Relaxed point defects in Ca2Ge7O16 (P-4b2)

Each is one defect in a periodic cell, named by the atoms that it adds and removes. Nearby atoms may have rearranged, and its site needn't be the most stable one. Unless it was free, the lattice is the bulk crystal's, which may come from another functional.

Se in place of one Ge atom (Ca8Ge27O64Se, charge +2), loosely relaxed in r2SCAN:
100
Lattice="0 0 9.3027 11.3725 0 0 0 11.3725 0" pbc="T T T"
Ge 7.192 1.514 -0.001
Ca 3.818 1.862 0.001
Ca 7.553 9.505 0.002
O 8.172 0.289 1.028
O 2.473 5.362 1.04
O 8.902 6.005 1.043
O 3.2 11.077 1.028
O 1.921 2.699 1.073
O 7.64 3.007 1.079
O 3.733 8.359 1.079
O 9.45 8.668 1.074
O 5.697 1.342 1.174
O 5.674 10.023 1.175
O 11.321 4.406 1.264
O 0.051 6.963 1.265
O 4.924 4.076 1.536
O 6.451 7.291 1.535
O 10.595 1.607 1.56
O 0.775 9.76 1.561
Ge 0.766 2.092 2.289
Ge 6.453 3.531 2.284
Se 11.37 5.684 2.321
Ge 4.922 7.836 2.284
Ge 10.606 9.274 2.291
Ge 5.686 11.369 2.323
Ge 9.218 0.762 2.364
Ge 3.59 4.917 2.356
Ge 7.783 6.449 2.358
Ge 2.154 10.603 2.363
O 1.609 0.76 3.111
O 7.297 4.908 3.089
O 4.073 6.46 3.087
O 9.763 10.606 3.113
O 10.093 5.629 3.379
O 1.278 5.734 3.376
O 7.032 0.009 3.473
O 4.341 11.356 3.473
O 8.695 1.951 3.568
O 5.977 2.484 3.619
O 0.321 3.211 3.604
O 2.983 3.76 3.571
O 8.389 7.605 3.574
O 11.052 8.154 3.604
O 5.395 8.882 3.62
O 2.677 9.415 3.569
Ge 7.202 1.504 4.648
Ca 3.821 1.863 4.644
Ca 7.552 9.503 4.645
Ge 4.17 9.862 4.649
Ca 9.506 3.743 4.687
Ge 1.531 4.057 4.72
Ge 9.843 7.31 4.723
Ca 1.873 7.615 4.681
O 2.451 5.379 5.647
O 8.177 0.279 5.684
O 7.641 2.996 5.724
O 8.926 5.987 5.652
O 3.73 8.37 5.724
O 3.197 11.088 5.684
O 5.7 1.345 5.828
O 1.94 2.606 5.78
O 0.013 4.345 5.816
O 11.363 7.025 5.816
O 9.433 8.76 5.783
O 5.672 10.019 5.83
O 4.93 4.108 6.138
O 6.443 7.26 6.136
O 10.573 1.609 6.239
O 0.797 9.768 6.239
Ge 6.429 3.516 6.909
Ge 4.944 7.851 6.908
Ge 9.204 0.741 7.042
Ge 0.73 2.093 6.993
Ge 3.589 4.954 6.958
Ge 0 5.685 6.974
Ge 7.783 6.413 6.957
Ge 10.644 9.277 6.994
Ge 2.169 10.628 7.043
Ge 5.686 11.369 6.975
O 7.297 4.885 7.713
O 4.077 6.482 7.712
O 1.58 0.756 7.814
O 9.795 10.615 7.815
O 7.035 0.012 8.121
O 1.342 5.67 8.13
O 10.034 5.696 8.134
O 4.336 11.354 8.12
O 8.684 1.954 8.226
O 3.074 3.741 8.167
O 8.297 7.624 8.169
O 2.687 9.414 8.227
O 5.967 2.489 8.266
O 0.301 3.235 8.3
O 11.07 8.134 8.3
O 5.405 8.878 8.266
Ge 1.624 4.152 9.228
Ge 9.749 7.215 9.229
Ca 9.434 3.816 9.264
Ca 1.94 7.549 9.262
Ge 4.18 9.852 9.302

Se in place of one Ge atom (Ca8Ge27O64Se), loosely relaxed in r2SCAN:
100
Lattice="0 0 9.3027 11.3725 0 0 0 11.3725 0" pbc="T T T"
Ca 3.805 1.9 0.047
O 8.156 0.27 1.038
O 2.487 5.403 1.012
O 8.92 5.958 1.048
O 3.771 8.423 1.041
O 3.091 11.122 1.037
O 5.663 1.131 1.108
O 1.923 2.677 1.067
O 7.591 2.978 1.062
O 9.406 8.683 1.08
O 0 4.354 1.162
O 11.367 7.04 1.174
O 10.566 1.605 1.53
O 4.933 4.118 1.545
O 5.926 9.72 1.503
O 0.756 9.773 1.536
O 6.489 7.136 1.561
Ge 0.72 2.151 2.262
Ge 6.464 3.594 2.285
Ge 3.584 5.014 2.344
Ge 11.364 5.692 2.321
Ge 5.076 7.952 2.262
Ge 10.605 9.223 2.273
Ge 9.223 0.74 2.373
Ge 7.895 6.429 2.414
Ge 2.078 10.631 2.394
Ge 5.817 11.269 2.361
O 4.085 6.584 2.991
O 1.56 0.803 3.12
O 7.362 4.88 3.141
O 9.826 10.609 3.101
O 4.419 11.305 3.441
O 7.128 0.004 3.533
O 6.008 2.448 3.54
O 3.05 3.801 3.54
O 1.337 5.702 3.468
O 10.018 5.731 3.474
O 2.696 9.394 3.506
O 8.738 1.957 3.578
O 0.302 3.235 3.593
O 8.372 7.666 3.602
O 11.094 8.187 3.618
O 5.408 8.776 3.79
Ca 3.791 1.854 4.524
Ge 7.235 1.546 4.645
Ca 9.51 3.829 4.644
Ge 1.546 4.195 4.618
Ca 1.891 7.579 4.644
Ge 4.155 9.848 4.646
Ge 9.88 7.24 4.675
Ca 7.532 9.476 4.774
O 3.084 11.1 5.503
O 1.975 2.688 5.691
O 7.644 3.051 5.713
O 2.497 5.409 5.672
O 8.919 5.994 5.698
O 8.134 0.32 5.753
O 5.694 1.444 5.759
O 0.038 4.34 5.815
O 0.013 7.03 5.825
O 3.703 8.387 5.785
O 9.485 8.744 5.752
O 5.612 10.107 5.855
O 10.568 1.672 6.155
O 4.916 4.128 6.183
O 6.489 7.259 6.163
O 0.895 9.777 6.306
Ge 5.58 0.135 6.931
Ge 0.742 2.207 6.882
Ge 6.422 3.534 6.914
Ge 4.942 7.768 6.894
Ge 9.279 0.778 7.009
Ge 3.536 4.918 7.014
Ge 0.002 5.683 6.971
Ge 7.83 6.411 7.025
Ge 10.698 9.273 6.951
Ge 2.267 10.764 7.034
O 1.452 0.805 7.737
O 4.094 6.439 7.748
O 4.031 0.245 7.787
O 7.276 4.886 7.753
O 9.801 10.62 7.753
O 1.35 5.686 8.118
O 10.036 5.686 8.13
O 8.661 1.907 8.229
O 0.272 3.239 8.242
O 2.997 3.723 8.211
O 8.357 7.61 8.224
O 6.814 11.351 8.185
O 5.954 2.47 8.252
O 11.084 8.173 8.281
O 5.434 8.773 8.258
O 2.738 9.457 8.252
Ca 7.586 9.495 9.245
Ge 7.162 1.478 9.298
Ca 9.478 3.788 9.298
Ge 1.507 4.177 9.295
Ge 9.857 7.193 9.298
Ca 1.868 7.56 9.299
Se 4.19 9.871 9.298

Se in place of one Ge atom (Ca8Ge27O64Se, charge +1, atomic moments summing to 0.9 μB), loosely relaxed in r2SCAN:
100
Lattice="0 0 9.3027 11.3725 0 0 0 11.3725 0" pbc="T T T"
Ge 7.222 1.517 0.008
O 8.163 0.253 1.022
O 2.484 5.41 1.028
O 8.91 5.988 1.029
O 3.201 11.105 1.041
O 2.112 2.742 1.117
O 7.652 3.001 1.105
O 0.02 6.992 1.121
O 3.727 8.379 1.075
O 9.437 8.695 1.058
O 5.714 1.354 1.188
O 0.018 4.286 1.194
O 5.672 10.032 1.161
O 6.462 7.27 1.538
O 0.711 9.845 1.546
O 4.913 4.104 1.554
O 10.479 1.409 1.703
Se 0.649 2.106 2.205
Ge 6.438 3.544 2.286
Ge 11.356 5.685 2.301
Ge 4.935 7.831 2.263
Ge 10.586 9.23 2.293
Ge 2.112 10.611 2.328
Ge 5.691 11.367 2.316
Ge 3.547 4.942 2.367
Ge 7.825 6.431 2.357
Ge 8.99 0.619 2.536
O 1.528 0.82 3.065
O 7.284 4.906 3.102
O 4.065 6.488 3.091
O 9.677 10.49 3.197
O 7.1 0.042 3.427
O 4.381 0.018 3.497
O 1.322 5.608 3.464
O 10.031 5.671 3.47
O 8.676 1.973 3.635
O 5.978 2.498 3.64
O 0.302 3.031 3.621
O 3.029 3.744 3.584
O 8.367 7.623 3.559
O 11.098 8.12 3.567
O 5.383 8.91 3.592
O 2.644 9.477 3.572
Ge 9.864 7.192 4.635
Ca 1.903 7.541 4.596
Ca 7.573 9.482 4.65
Ge 4.167 9.875 4.644
Ge 7.185 1.566 4.716
Ca 3.845 1.904 4.677
Ca 9.447 3.841 4.674
Ge 1.562 4.17 4.671
O 8.158 0.306 5.698
O 1.951 2.665 5.726
O 2.501 5.41 5.682
O 8.895 5.979 5.688
O 3.736 8.373 5.709
O 9.445 8.688 5.709
O 3.209 11.099 5.685
O 7.623 3.049 5.78
O 0.024 4.316 5.79
O 0.014 7.009 5.781
O 5.684 10.036 5.805
O 5.694 1.347 5.852
O 10.589 1.589 6.208
O 4.923 4.138 6.218
O 6.466 7.28 6.188
O 0.78 9.799 6.176
Ge 0.748 2.133 6.93
Ge 0.008 5.68 6.941
Ge 4.938 7.847 6.91
Ge 10.633 9.238 6.913
Ge 9.232 0.742 7.039
Ge 6.435 3.595 6.977
Ge 3.555 4.971 7.032
Ge 7.83 6.453 7.017
Ge 2.135 10.631 7.01
Ge 5.698 11.355 6.982
O 9.776 10.577 7.749
O 1.594 0.782 7.755
O 7.295 4.94 7.794
O 4.078 6.509 7.755
O 7.043 0.02 8.126
O 1.356 5.656 8.092
O 10.052 5.696 8.108
O 4.355 11.367 8.132
O 8.723 1.942 8.248
O 3.039 3.75 8.214
O 8.379 7.644 8.209
O 11.102 8.16 8.233
O 5.394 8.91 8.245
O 2.667 9.446 8.222
O 5.999 2.506 8.291
O 0.317 3.178 8.295
Ca 1.908 7.544 9.245
Ca 3.877 1.893 9.265
Ca 9.46 3.851 9.275
Ge 1.543 4.184 9.282
Ge 9.875 7.209 9.278
Ca 7.566 9.489 9.285
Ge 4.166 9.864 9.292

Se in place of one Ge atom (Ca8Ge27O64Se, charge +2), loosely relaxed in HSE06:
100
Lattice="0 0 9.3027 11.3725 0 0 0 11.3725 0" pbc="T T T"
Ca 9.496 3.805 -0.001
Ge 9.862 7.192 0.014
Ca 7.661 9.526 0.031
O 2.473 5.398 1.018
O 8.88 5.98 1.039
O 3.782 8.458 1.026
O 3.226 11.001 0.979
O 8.137 0.31 1.086
O 5.677 1.342 1.13
O 1.967 2.684 1.053
O 7.612 3.028 1.067
O 9.458 8.693 1.092
O 5.614 10.1 1.098
O 0.014 4.312 1.183
O 11.359 6.991 1.175
O 10.603 1.583 1.539
O 4.89 4.102 1.552
O 6.485 7.315 1.552
O 0.813 9.75 1.557
Ge 0.752 2.172 2.237
Ge 6.423 3.564 2.267
Ge 11.355 5.657 2.331
Ge 4.973 7.812 2.294
Ge 10.641 9.223 2.29
Ge 5.693 0.092 2.352
Ge 9.264 0.751 2.376
Ge 3.516 4.931 2.354
Ge 7.844 6.434 2.382
Ge 2.129 10.602 2.399
O 1.65 0.8 3.01
O 4.024 6.514 3.019
O 7.228 4.929 3.092
O 9.818 10.598 3.088
O 4.306 11.348 3.435
O 1.326 5.654 3.474
O 10.007 5.692 3.474
O 7.003 11.352 3.505
O 8.713 1.916 3.592
O 5.99 2.428 3.556
O 0.31 3.177 3.611
O 3.022 3.756 3.574
O 8.353 7.635 3.577
O 11.08 8.159 3.617
O 5.389 8.924 3.58
O 2.681 9.417 3.578
Ge 7.213 1.524 4.65
Ca 3.798 1.889 4.627
Ge 1.517 4.159 4.648
Ca 1.853 7.535 4.65
Ca 9.494 3.804 4.65
Ge 9.848 7.2 4.652
Ca 7.578 9.481 4.673
Ge 4.171 9.854 4.651
O 8.117 0.3 5.744
O 1.951 2.664 5.723
O 7.604 3.023 5.708
O 2.476 5.391 5.683
O 8.866 5.994 5.69
O 3.732 8.365 5.723
O 9.445 8.705 5.727
O 3.241 11.073 5.721
O 5.67 1.313 5.795
O 0.01 4.318 5.827
O 11.343 7.01 5.825
O 5.665 9.988 5.866
O 10.617 1.541 6.208
O 4.913 4.129 6.212
O 6.489 7.334 6.29
O 0.829 9.709 6.281
Ge 5.782 0.003 6.948
Ge 0.75 2.156 6.918
Ge 6.439 3.575 6.924
Ge 4.917 7.814 6.902
Ge 10.619 9.2 6.947
Ge 9.253 0.734 7.033
Ge 3.539 4.953 7.011
Ge 11.346 5.666 6.969
Ge 2.128 10.656 7.007
Ge 7.86 6.436 7.063
O 1.63 0.796 7.748
O 4.065 6.497 7.743
O 9.791 10.573 7.748
O 7.27 4.915 7.761
O 1.308 5.669 8.124
O 10.001 5.697 8.118
O 8.717 1.923 8.233
O 5.999 2.448 8.214
O 3.01 3.769 8.208
O 8.373 7.65 8.247
O 4.418 11.299 8.202
O 7.032 11.361 8.17
O 0.296 3.192 8.262
O 11.087 8.156 8.282
O 5.318 8.908 8.323
O 2.772 9.466 8.276
Ge 7.223 1.534 9.302
Ca 3.843 1.972 9.269
Ge 1.509 4.173 9.286
Ca 1.838 7.521 9.301
Se 4.198 9.882 9.3

Se in place of one Ge atom (Ca8Ge27O64Se, charge +1, atomic moments summing to 0.9 μB), loosely relaxed in HSE06:
100
Lattice="0 0 9.3027 11.3725 0 0 0 11.3725 0" pbc="T T T"
Ge 9.854 7.199 0.004
Ca 7.609 9.509 0.004
O 2.48 5.395 1.016
O 8.894 5.981 1.042
O 3.757 8.41 1.033
O 3.158 11.058 1.014
O 8.149 0.302 1.066
O 5.668 1.231 1.107
O 1.95 2.679 1.056
O 7.598 3.006 1.06
O 9.435 8.696 1.084
O 0.012 4.334 1.172
O 11.356 7.012 1.172
O 5.736 9.908 1.321
O 10.591 1.599 1.544
O 4.916 4.111 1.548
O 6.496 7.264 1.559
O 0.783 9.771 1.559
Ge 0.743 2.17 2.248
Ge 6.447 3.585 2.272
Ge 3.553 4.966 2.344
Ge 11.359 5.675 2.324
Ge 5.008 7.88 2.274
Ge 10.621 9.229 2.282
Ge 5.756 0.001 2.357
Ge 9.247 0.752 2.375
Ge 7.867 6.444 2.395
Ge 2.106 10.62 2.401
O 4.072 6.533 3.001
O 1.613 0.809 3.06
O 7.29 4.918 3.103
O 9.823 10.611 3.089
O 4.367 11.336 3.444
O 7.066 0 3.523
O 6.008 2.443 3.539
O 1.327 5.682 3.471
O 10.014 5.713 3.471
O 2.693 9.411 3.544
O 8.729 1.94 3.585
O 0.314 3.211 3.599
O 3.036 3.783 3.555
O 8.367 7.653 3.588
O 11.083 8.177 3.614
O 5.399 8.851 3.681
Ge 7.227 1.542 4.646
Ca 3.795 1.874 4.573
Ca 9.507 3.821 4.646
Ge 1.534 4.182 4.631
Ca 1.872 7.56 4.646
Ge 4.169 9.859 4.645
Ge 9.866 7.223 4.661
Ca 7.556 9.481 4.72
O 3.162 11.088 5.611
O 1.965 2.683 5.703
O 7.625 3.045 5.706
O 2.488 5.399 5.677
O 8.896 6.002 5.693
O 3.721 8.384 5.748
O 9.466 8.724 5.738
O 8.128 0.323 5.752
O 5.686 1.381 5.77
O 0.026 4.331 5.823
O 11.366 7.016 5.821
O 5.646 10.054 5.849
O 10.602 1.607 6.19
O 4.92 4.135 6.199
O 6.494 7.306 6.227
O 0.844 9.762 6.293
Ge 5.685 0.072 6.935
Ge 0.756 2.184 6.898
Ge 6.436 3.562 6.915
Ge 4.932 7.797 6.889
Ge 10.65 9.242 6.949
Ge 9.269 0.763 7.02
Ge 3.542 4.937 7.008
Ge 11.359 5.676 6.969
Ge 7.851 6.433 7.041
Ge 2.192 10.698 7.018
O 1.577 0.813 7.734
O 7.278 4.91 7.744
O 4.085 6.472 7.729
O 9.794 10.604 7.745
O 4.22 0.051 7.971
O 1.324 5.674 8.12
O 10.018 5.698 8.122
O 8.689 1.915 8.232
O 5.986 2.466 8.225
O 3.01 3.753 8.208
O 8.361 7.637 8.236
O 6.915 11.356 8.185
O 0.294 3.211 8.251
O 11.078 8.167 8.276
O 5.369 8.847 8.278
O 2.722 9.446 8.26
Ge 7.191 1.507 9.297
Ca 3.822 1.926 9.287
Ca 9.489 3.801 9.299
Ge 1.513 4.172 9.287
Ca 1.839 7.529 9.298
Se 4.167 9.856 9.299

Se in place of one Ge atom (Ca8Ge27O64Se), loosely relaxed in HSE06:
100
Lattice="0 0 9.3027 11.3725 0 0 0 11.3725 0" pbc="T T T"
Ca 3.807 1.893 0.042
O 8.16 0.281 1.038
O 2.488 5.393 1.013
O 3.784 8.449 1.025
O 3.098 11.079 1.045
O 5.669 1.125 1.113
O 1.923 2.673 1.066
O 7.585 2.976 1.061
O 8.922 5.971 1.052
O 9.409 8.684 1.076
O 0.005 4.357 1.163
O 11.363 7.033 1.173
O 10.57 1.606 1.546
O 5.938 9.711 1.517
O 0.751 9.766 1.549
O 4.937 4.12 1.557
O 6.491 7.136 1.573
Ge 0.726 2.15 2.261
Ge 6.465 3.591 2.284
Ge 3.588 5.015 2.342
Ge 11.365 5.691 2.322
Ge 5.09 7.967 2.259
Ge 10.598 9.221 2.272
Ge 9.223 0.744 2.372
Ge 7.895 6.427 2.414
Ge 2.072 10.622 2.397
Ge 5.812 11.259 2.361
O 4.084 6.595 2.955
O 1.559 0.796 3.105
O 7.364 4.88 3.125
O 9.818 10.609 3.084
O 4.423 11.301 3.444
O 7.118 0.012 3.531
O 6.017 2.456 3.543
O 3.055 3.811 3.542
O 1.335 5.699 3.467
O 10.028 5.728 3.478
O 2.694 9.396 3.51
O 8.737 1.952 3.577
O 0.317 3.232 3.589
O 8.372 7.657 3.603
O 11.08 8.186 3.614
O 5.396 8.777 3.792
Ca 3.798 1.855 4.53
Ge 7.235 1.547 4.644
Ca 9.513 3.829 4.646
Ge 1.549 4.194 4.617
Ca 1.889 7.576 4.646
Ge 4.153 9.845 4.646
Ge 9.877 7.24 4.676
Ca 7.535 9.483 4.766
O 3.087 11.087 5.502
O 8.142 0.33 5.747
O 1.967 2.688 5.689
O 7.638 3.049 5.713
O 2.497 5.396 5.677
O 8.916 6.006 5.702
O 9.494 8.746 5.75
O 5.7 1.433 5.761
O 0.038 4.347 5.813
O 0.01 7.027 5.825
O 3.704 8.386 5.784
O 5.609 10.11 5.851
O 10.566 1.678 6.17
O 4.915 4.122 6.199
O 6.482 7.257 6.181
O 0.905 9.776 6.342
Ge 5.57 0.129 6.932
Ge 0.74 2.209 6.881
Ge 6.425 3.535 6.914
Ge 4.934 7.764 6.892
Ge 9.275 0.781 7.008
Ge 3.536 4.913 7.015
Ge 0.002 5.683 6.971
Ge 7.83 6.414 7.027
Ge 10.698 9.276 6.952
Ge 2.28 10.78 7.037
O 1.451 0.809 7.725
O 7.279 4.887 7.738
O 4.087 6.436 7.735
O 9.801 10.624 7.737
O 4.022 0.256 7.774
O 1.344 5.683 8.12
O 10.04 5.69 8.13
O 8.659 1.901 8.229
O 0.285 3.24 8.24
O 2.998 3.727 8.215
O 8.353 7.608 8.225
O 5.391 8.783 8.25
O 6.81 11.357 8.179
O 5.965 2.475 8.252
O 11.073 8.174 8.278
O 2.763 9.472 8.268
Ca 7.578 9.496 9.249
Ge 7.162 1.478 9.297
Ca 9.48 3.79 9.299
Ge 1.51 4.174 9.295
Ge 9.854 7.195 9.297
Ca 1.858 7.551 9.299
Se 4.177 9.862 9.298

P in place of one Ge atom (Ca8Ge27O64P, charge +1), relaxed in r2SCAN:
100
Lattice="0 0 9.3027 11.3725 0 0 0 11.3725 0" pbc="T T T"
Ca 9.537 3.774 0.062
Ca 1.838 7.591 0.06
O 8.162 0.3 1.026
O 2.546 5.401 1
O 8.823 5.967 0.994
O 3.211 11.067 1.026
O 1.925 2.721 1.089
O 7.636 3.016 1.08
O 3.736 8.351 1.081
O 9.447 8.644 1.086
O 5.686 1.345 1.169
O 5.687 10.022 1.17
O 0.004 4.478 1.353
O 11.371 6.889 1.351
O 10.574 1.654 1.525
O 0.798 9.712 1.523
O 4.941 4.12 1.579
O 6.431 7.247 1.578
Ge 9.226 0.772 2.349
Ge 0.748 2.116 2.28
Ge 6.461 3.54 2.299
P 0 5.685 2.323
Ge 4.912 7.829 2.299
Ge 10.624 9.249 2.279
Ge 2.146 10.593 2.347
Ge 5.687 11.37 2.323
Ge 3.566 4.935 2.369
Ge 7.808 6.432 2.366
O 1.566 0.741 3.068
O 7.347 4.885 3.123
O 4.027 6.483 3.123
O 9.805 10.623 3.068
O 1.203 5.678 3.297
O 10.165 5.691 3.294
O 7.034 0 3.477
O 4.339 11.368 3.478
O 8.704 1.949 3.567
O 5.988 2.475 3.621
O 2.96 3.757 3.56
O 8.412 7.611 3.558
O 11.092 8.232 3.648
O 5.385 8.892 3.622
O 2.67 9.417 3.566
O 0.282 3.133 3.651
Ca 9.462 3.849 4.583
Ca 1.911 7.518 4.585
Ge 7.219 1.5 4.653
Ca 3.821 1.887 4.663
Ge 1.48 4.095 4.673
Ge 9.894 7.27 4.669
Ca 7.552 9.48 4.662
Ge 4.154 9.867 4.653
O 2.433 5.378 5.638
O 8.938 5.988 5.635
O 8.192 0.282 5.693
O 7.649 3.007 5.715
O 3.723 8.361 5.716
O 3.18 11.085 5.693
O 5.71 1.341 5.825
O 1.938 2.654 5.773
O 11.35 4.346 5.808
O 0.022 7.018 5.806
O 9.437 8.713 5.769
O 5.663 10.026 5.826
O 4.889 4.05 6.125
O 6.483 7.315 6.124
O 10.62 1.546 6.276
O 0.753 9.82 6.276
Ge 6.424 3.534 6.89
Ge 7.814 6.44 6.949
Ge 4.948 7.833 6.89
Ge 0.757 2.123 7.001
Ge 3.558 4.926 6.951
Ge 0 5.683 6.974
Ge 10.616 9.243 6.999
Ge 5.687 11.37 6.974
Ge 9.22 0.735 7.06
Ge 2.151 10.632 7.061
O 7.239 4.931 7.676
O 4.132 6.437 7.675
O 1.637 0.795 7.826
O 9.735 10.571 7.825
O 7.03 0.023 8.124
O 1.335 5.703 8.144
O 10.036 5.662 8.141
O 4.344 11.344 8.124
O 8.694 1.962 8.234
O 3.03 3.747 8.181
O 8.345 7.623 8.175
O 2.68 9.406 8.234
O 5.969 2.505 8.257
O 0.304 3.248 8.314
O 11.069 8.117 8.311
O 5.405 8.861 8.257
Ge 7.187 1.532 9.297
Ca 3.794 1.86 9.285
Ge 1.586 4.202 9.28
Ge 9.786 7.165 9.276
Ca 7.578 9.507 9.285
Ge 4.186 9.835 9.296

P in place of one Ge atom (Ca8Ge27O64P, charge -1), loosely relaxed in r2SCAN:
100
Lattice="0 0 9.3027 11.3725 0 0 0 11.3725 0" pbc="T T T"
Ge 7.225 1.531 0.029
Ge 1.67 4.316 0.022
Ca 7.526 9.486 0.001
Ge 4.14 9.896 0.022
O 2.5 5.727 0.972
O 8.884 5.965 0.994
O 9.382 8.682 1.034
O 8.132 0.256 1.065
O 7.698 2.997 1.12
O 0.066 4.403 1.087
O 3.741 8.387 1.062
O 5.658 10.099 1.138
O 3.133 11.109 1.067
O 5.699 1.402 1.199
O 11.321 7.086 1.168
O 2.602 3.317 1.262
O 5.064 4.24 1.506
O 0.689 9.797 1.539
O 6.454 7.268 1.56
O 10.546 1.359 1.929
Ge 3.452 4.763 2.184
Ge 5.68 0.031 2.318
P 0.64 1.912 2.298
Ge 6.47 3.554 2.298
Ge 0.01 5.692 2.266
Ge 7.824 6.409 2.346
Ge 4.868 7.711 2.277
Ge 10.562 9.164 2.269
Ge 2.038 10.636 2.377
Ge 9.045 0.596 2.552
O 4.029 6.358 3.048
O 7.372 4.876 3.132
O 1.378 0.697 3.226
O 9.59 10.387 3.183
O 1.324 5.554 3.431
O 10.05 5.658 3.438
O 4.356 0.005 3.488
O 7.043 0.013 3.47
O 0.358 2.959 3.536
O 8.388 7.606 3.536
O 5.979 2.494 3.64
O 11.108 8.117 3.586
O 5.34 8.857 3.567
O 2.624 9.438 3.554
O 8.636 1.932 3.655
O 3.157 3.791 3.695
Ca 1.943 7.448 4.539
Ca 9.499 3.787 4.615
Ge 1.556 4.073 4.58
Ge 9.88 7.161 4.62
Ca 7.551 9.441 4.625
Ge 4.136 9.85 4.606
Ge 7.168 1.536 4.724
Ca 3.833 1.89 4.664
O 8.884 5.952 5.646
O 8.16 0.282 5.713
O 1.958 2.623 5.717
O 2.426 5.389 5.666
O 3.718 8.362 5.69
O 9.43 8.658 5.704
O 3.211 11.08 5.682
O 7.65 3.015 5.793
O 0.027 4.268 5.784
O 0.016 6.983 5.764
O 5.659 10.005 5.811
O 5.682 1.313 5.856
O 4.972 4.135 6.132
O 6.512 7.358 6.146
O 0.761 9.809 6.174
O 10.589 1.618 6.251
Ge 3.599 4.999 6.917
Ge 0.05 5.644 6.922
Ge 4.968 7.903 6.872
Ge 10.615 9.234 6.895
Ge 9.233 0.747 7.043
Ge 0.768 2.171 6.951
Ge 6.447 3.601 6.96
Ge 7.839 6.462 6.975
Ge 2.12 10.644 7
Ge 5.671 11.329 7
O 4.182 6.503 7.663
O 9.772 10.576 7.741
O 1.576 0.78 7.759
O 7.27 4.972 7.761
O 7.03 0.029 8.137
O 3.09 3.83 8.123
O 1.359 5.75 8.086
O 10.045 5.693 8.062
O 4.335 0.03 8.155
O 8.357 7.646 8.188
O 11.067 8.179 8.231
O 5.383 8.957 8.235
O 2.668 9.467 8.209
O 8.744 1.925 8.281
O 6.017 2.526 8.29
O 0.441 3.222 8.329
Ca 3.832 1.98 9.285
Ca 9.559 3.819 9.296
Ge 9.846 7.196 9.252
Ca 1.833 7.653 9.279

P in place of one Ge atom (Ca8Ge27O64P, charge +1), relaxed in HSE06:
100
Lattice="0 0 9.3027 11.3725 0 0 0 11.3725 0" pbc="T T T"
Ca 9.535 3.778 0.059
Ca 1.839 7.587 0.059
O 8.163 0.312 1.03
O 2.546 5.389 1.001
O 8.825 5.979 0.998
O 3.21 11.056 1.03
O 1.921 2.723 1.084
O 7.631 3.019 1.078
O 3.741 8.349 1.078
O 9.452 8.643 1.083
O 5.69 1.339 1.168
O 5.683 10.027 1.169
O 0.003 4.482 1.353
O 11.37 6.884 1.352
O 10.575 1.658 1.538
O 0.797 9.709 1.537
O 4.941 4.119 1.604
O 6.432 7.248 1.603
Ge 9.226 0.776 2.348
Ge 0.75 2.123 2.278
Ge 6.465 3.539 2.3
P 0.001 5.684 2.323
Ge 4.908 7.828 2.3
Ge 10.623 9.243 2.277
Ge 2.146 10.591 2.347
Ge 5.686 11.37 2.323
Ge 3.559 4.934 2.37
Ge 7.815 6.434 2.369
O 1.568 0.743 3.045
O 9.804 10.623 3.044
O 7.351 4.887 3.109
O 4.023 6.481 3.11
O 1.199 5.678 3.296
O 10.171 5.69 3.293
O 7.029 0.002 3.478
O 4.345 11.365 3.479
O 8.706 1.943 3.569
O 5.999 2.475 3.617
O 0.294 3.135 3.648
O 2.96 3.762 3.564
O 8.413 7.606 3.562
O 11.079 8.23 3.646
O 5.374 8.892 3.617
O 2.666 9.424 3.569
Ca 9.466 3.847 4.587
Ca 1.908 7.519 4.587
Ge 7.222 1.502 4.653
Ca 3.827 1.884 4.663
Ge 1.481 4.091 4.675
Ge 9.892 7.275 4.673
Ca 7.546 9.483 4.662
Ge 4.15 9.865 4.653
O 2.435 5.365 5.641
O 8.936 6.001 5.639
O 8.193 0.292 5.697
O 7.645 3.007 5.712
O 3.727 8.361 5.713
O 3.18 11.075 5.697
O 5.713 1.335 5.823
O 1.934 2.651 5.771
O 11.355 4.35 5.809
O 0.018 7.014 5.807
O 9.439 8.716 5.769
O 5.66 10.032 5.824
O 4.89 4.045 6.141
O 6.481 7.321 6.139
O 10.622 1.546 6.298
O 0.751 9.82 6.298
Ge 6.428 3.53 6.889
Ge 7.813 6.445 6.949
Ge 4.945 7.838 6.889
Ge 0.761 2.122 7.001
Ge 3.559 4.923 6.951
Ge 0 5.683 6.974
Ge 10.611 9.244 7
Ge 5.687 11.37 6.974
Ge 9.216 0.738 7.062
Ge 2.156 10.627 7.062
O 7.239 4.933 7.654
O 4.132 6.436 7.654
O 1.642 0.793 7.811
O 9.73 10.572 7.81
O 7.024 0.025 8.125
O 1.331 5.699 8.142
O 10.04 5.667 8.14
O 4.35 11.342 8.126
O 8.695 1.957 8.237
O 3.033 3.749 8.181
O 8.341 7.619 8.177
O 2.679 9.409 8.237
O 5.98 2.505 8.252
O 0.317 3.247 8.311
O 11.056 8.118 8.308
O 5.393 8.862 8.253
Ge 7.19 1.535 9.297
Ca 3.797 1.854 9.285
Ge 1.591 4.201 9.277
Ge 9.781 7.166 9.274
Ca 7.575 9.512 9.285
Ge 4.183 9.832 9.297
